Relaxed crystal structures

Rb2WO4 (C2/m), relaxed in r2SCAN:
{"group": "C2/m", "cell": {"a": 12.873, "b": 6.271, "c": 7.866, "beta": 115.72}, "sites": [["Rb", "4i", 0.5102, 0, 0.2368], ["Rb", "4i", 0.844, 0, 0.2552], ["W", "4i", 0.174, 0, 0.2228], ["O", "4i", 0.3249, 0, 0.375], ["O", "4i", 0.0895, 0, 0.3523], ["O", "8j", 0.1422, 0.2318, 0.0783]]}

Rb2BeSiO4 (F-43m), relaxed in r2SCAN:
{"group": "F-43m", "cell": {"a": 7.55}, "sites": [["Rb", "4b", 0.5, 0.5, 0.5], ["Rb", "4d", 0.75, 0.75, 0.75], ["Si", "4a", 0, 0, 0], ["Be", "4c", 0.25, 0.25, 0.25], ["O", "16e", 0.1244, 0.1244, 0.1244]]}

RbBO2 (R-3c), relaxed in r2SCAN:
{"group": "R-3c", "cell": {"a": 13.183, "c": 7.721}, "sites": [["Rb", "18e", 0.5612, 0, 0.25], ["B", "18e", 0.8903, 0, 0.25], ["O", "18e", 0.7905, 0, 0.25], ["O", "18e", 0.1048, 0, 0.25]]}

Rb2AlBO4 (F-43m), relaxed in r2SCAN:
{"group": "F-43m", "cell": {"a": 7.467}, "sites": [["Rb", "4b", 0.5, 0.5, 0.5], ["Rb", "4d", 0.75, 0.75, 0.75], ["B", "4a", 0, 0, 0], ["Al", "4c", 0.25, 0.25, 0.25], ["O", "16e", 0.1151, 0.1151, 0.1151]]}

Rb2BeSiO4 (P63mc), relaxed in r2SCAN:
{"group": "P6_3mc", "cell": {"a": 5.327, "c": 9.192}, "sites": [["Rb", "2a", 0, 0, 0.3447], ["Rb", "2b", "1/3", "2/3", 0.7], ["Si", "2b", "1/3", "2/3", 0.0276], ["Be", "2b", "1/3", "2/3", 0.3942], ["O", "2b", "1/3", "2/3", 0.207], ["O", "6c", 0.4982, 0.5018, 0.9602]]}

Rb2LiTaO4 (C2221), relaxed in r2SCAN:
{"group": "C222_1", "cell": {"a": 8.406, "b": 8.309, "c": 8.358}, "sites": [["Rb", "4a", 0.7378, 0, 0], ["Rb", "4b", 0, 0.7863, 0.25], ["Ta", "4a", 0.2971, 0, 0], ["Li", "4b", 0, 0.2076, 0.25], ["O", "8c", 0.1756, 0.0643, 0.1742], ["O", "8c", 0.4276, 0.1695, 0.9404]]}
